Relaxed surfaces of Cs6CdGeSb4 (P21/m)

Miller indices refer to the conventional cell with roughly a = 17.7 Å, b = 6.5 Å, c = 10.6 Å, beta = 97.5°. A slab's termination, or an adsorbate's site, needn't be the most stable one. Unless it was free, the lattice is the bulk crystal's, which may come from another functional.

A (10-1) slab (4 Cd, 24 Cs, 4 Ge and 16 Sb atoms), relaxed in r2SCAN:
48
Lattice="6.491 0 0 0 19.209 0 0 0 34.4805" pbc="T T F"
Cs 4.868 9.232 8.481
Cs 1.623 18.938 8.668
Cs 1.623 4.307 9.092
Cs 4.868 13.714 9.198
Sb 1.623 11.063 9.46
Sb 4.868 1.594 9.694
Sb 4.868 5.988 10.57
Sb 1.623 15.862 10.955
Ge 4.868 3.529 11.356
Cd 1.623 12.964 11.377
Cs 1.623 8.264 12.127
Cs 4.868 17.831 12.31
Cs 1.623 1.504 12.675
Cs 4.868 11.217 12.825
Cd 4.868 6.259 13.416
Ge 1.623 15.664 13.52
Sb 4.868 3.349 13.941
Sb 1.623 13.192 14.288
Sb 4.868 8.264 15.226
Sb 1.623 17.607 15.158
Cs 1.623 5.696 15.476
Cs 4.868 15.082 15.603
Cs 4.868 0.158 16.44
Cs 1.623 9.77 16.712
Cs 4.868 4.943 17.768
Cs 1.623 14.555 18.041
Cs 1.623 18.84 18.877
Cs 4.868 9.017 19.004
Sb 1.623 6.449 19.255
Sb 4.868 16.315 19.323
Sb 4.868 1.521 20.192
Sb 1.623 11.363 20.539
Ge 4.868 18.258 20.96
Cd 1.623 8.454 21.064
Cs 1.623 3.496 21.655
Cs 4.868 13.209 21.806
Cs 1.623 16.091 22.171
Cs 4.868 6.449 22.353
Cd 4.868 1.749 23.103
Ge 1.623 11.184 23.125
Sb 4.868 18.06 23.526
Sb 1.623 8.725 23.911
Sb 1.623 13.119 24.787
Sb 4.868 3.65 25.021
Cs 1.623 0.999 25.282
Cs 4.868 10.405 25.389
Cs 4.868 14.984 25.812
Cs 1.623 5.481 25.999

A (101) slab (4 Cd, 24 Cs, 4 Ge and 16 Sb atoms), relaxed in r2SCAN:
48
Lattice="6.491 0 0 0 21.7849 0 0 0 31.0525" pbc="T T F"
Cs 1.623 16.591 8
Cs 4.868 5.397 8.147
Cs 4.868 10.03 8.99
Cs 1.623 21.18 8.995
Sb 1.623 3.455 9.337
Sb 4.868 13.98 9.341
Sb 4.868 19.072 9.339
Sb 1.623 7.987 9.618
Cs 1.623 11.998 10.4
Cd 4.868 16.63 10.47
Cs 4.868 0.989 10.648
Ge 1.623 5.664 10.666
Ge 4.868 13.556 11.891
Cs 1.623 18.128 11.964
Cd 1.623 2.589 12.112
Cs 4.868 7.241 12.174
Sb 4.868 11.185 12.838
Sb 1.623 0.031 12.995
Sb 1.623 5.261 13.236
Sb 4.868 15.725 13.293
Cs 1.623 9.203 13.744
Cs 4.868 19.832 13.694
Cs 4.868 2.931 14.376
Cs 1.623 13.658 14.362
Cs 1.623 0.837 16.677
Cs 4.868 11.894 16.69
Cs 4.868 16.35 17.308
Cs 1.623 5.72 17.359
Sb 1.623 9.828 17.759
Sb 4.868 20.291 17.816
Sb 4.868 3.737 18.057
Sb 1.623 14.367 18.215
Cd 4.868 1.179 18.941
Cs 1.623 18.312 18.879
Cs 4.868 7.425 19.089
Ge 1.623 11.996 19.162
Cs 1.623 2.778 20.405
Ge 4.868 19.889 20.386
Cd 1.623 8.923 20.583
Cs 4.868 13.554 20.653
Sb 4.868 17.565 21.434
Sb 4.868 0.313 21.715
Sb 1.623 6.48 21.714
Sb 1.623 11.572 21.712
Cs 4.868 4.373 22.057
Cs 1.623 15.522 22.062
Cs 1.623 20.155 22.906
Cs 4.868 8.962 23.053

A (10-2) slab (6 Cd, 36 Cs, 6 Ge and 24 Sb atoms), relaxed in r2SCAN:
72
Lattice="6.491 0 0 0 35.2596 0 0 0 34.9316" pbc="T T F"
Cs 4.868 28.793 7.79
Cs 4.868 24.323 8.431
Sb 1.623 26.312 8.925
Sb 1.623 31.354 8.946
Cs 4.868 33.534 9.521
Cd 1.623 28.727 10.141
Cs 1.623 19.948 10.473
Cs 1.623 15.451 11.379
Sb 4.868 21.934 11.467
Ge 1.623 31.891 11.454
Sb 4.868 17.481 11.812
Cs 4.868 27.441 12.029
Cs 1.623 24.535 12.323
Sb 1.623 34.266 12.408
Ge 4.868 19.793 12.897
Sb 1.623 29.75 12.925
Cs 4.868 0.791 13.38
Cs 4.868 10.864 13.472
Cs 4.868 31.851 13.58
Cs 4.868 6.316 13.881
Cd 4.868 22.977 14.131
Sb 1.623 8.32 14.461
Sb 1.623 13.346 14.578
Cs 1.623 18.278 14.706
Cs 4.868 15.685 15.297
Sb 4.868 25.414 15.285
Sb 4.868 20.32 15.438
Cs 1.623 1.212 15.732
Cd 1.623 10.683 15.771
Cs 1.623 32.129 16.059
Cs 1.623 27.289 16.227
Cs 1.623 23.046 16.28
Sb 4.868 3.381 16.416
Sb 4.868 34.144 16.842
Ge 1.623 13.869 17.091
Cs 1.623 5.837 17.422
Cs 4.868 9.242 17.509
Ge 4.868 1.21 17.841
Sb 1.623 16.194 18.089
Sb 1.623 11.698 18.516
Cs 4.868 23.049 18.704
Cs 4.868 27.293 18.652
Cs 4.868 18.209 18.873
Cd 4.868 4.395 19.161
Cs 4.868 13.867 19.199
Sb 1.623 30.018 19.493
Sb 1.623 24.924 19.647
Cs 1.623 34.654 19.635
Cs 4.868 32.061 20.226
Sb 4.868 1.733 20.353
Sb 4.868 6.758 20.47
Cd 1.623 27.361 20.801
Cs 1.623 8.762 21.05
Cs 1.623 18.488 21.352
Cs 1.623 4.215 21.459
Cs 1.623 14.288 21.552
Sb 4.868 20.589 22.007
Ge 1.623 30.545 22.035
Sb 4.868 16.073 22.524
Cs 4.868 25.803 22.608
Cs 1.623 22.897 22.903
Sb 1.623 32.857 23.12
Ge 4.868 18.447 23.477
Sb 1.623 28.404 23.464
Cs 4.868 34.887 23.552
Cs 4.868 30.39 24.459
Cd 4.868 21.612 24.79
Cs 1.623 16.804 25.411
Sb 4.868 18.984 25.985
Sb 4.868 24.027 26.007
Cs 1.623 26.016 26.501
Cs 1.623 21.545 27.142

A (001) slab (4 Cd, 24 Cs, 4 Ge and 16 Sb atoms), relaxed in r2SCAN:
48
Lattice="6.491 0 0 0 17.5789 0 0 0 36.3378" pbc="T T F"
Cs 4.868 11.266 7.858
Cs 4.868 16.278 8.211
Sb 1.623 14.015 8.278
Sb 1.623 9.175 9.666
Cs 4.868 7.162 9.767
Cd 1.623 11.832 10.161
Ge 1.623 15.232 10.537
Sb 1.623 0.195 10.785
Cs 4.868 2.169 11.21
Cs 4.868 11.144 12.306
Sb 1.623 13.59 12.551
Cs 4.868 15.808 12.603
Cs 1.623 3.289 13.301
Sb 4.868 5.503 13.32
Cs 1.623 8.287 13.394
Cs 1.623 16.792 14.887
Sb 4.868 1.376 15.081
Ge 4.868 3.904 15.358
Cd 4.868 7.294 15.585
Sb 4.868 9.96 15.949
Cs 1.623 12.047 16.34
Cs 1.623 2.844 17.552
Sb 4.868 5.159 17.606
Cs 1.623 7.985 17.608
Cs 4.868 12.597 18.729
Sb 1.623 15.423 18.732
Cs 4.868 0.159 18.786
Cs 4.868 8.535 19.998
Sb 1.623 10.622 20.389
Cd 1.623 13.288 20.753
Ge 1.623 16.678 20.98
Sb 1.623 1.627 21.257
Cs 4.868 3.791 21.451
Cs 4.868 12.295 22.943
Sb 1.623 15.08 23.018
Cs 4.868 17.293 23.037
Cs 1.623 4.774 23.735
Sb 4.868 6.992 23.787
Cs 1.623 9.438 24.032
Cs 1.623 0.835 25.128
Sb 4.868 2.809 25.553
Ge 4.868 5.35 25.801
Cd 4.868 8.75 26.177
Cs 1.623 13.42 26.571
Sb 4.868 11.407 26.672
Cs 1.623 4.305 28.127
Sb 4.868 6.568 28.06
Cs 1.623 9.316 28.48
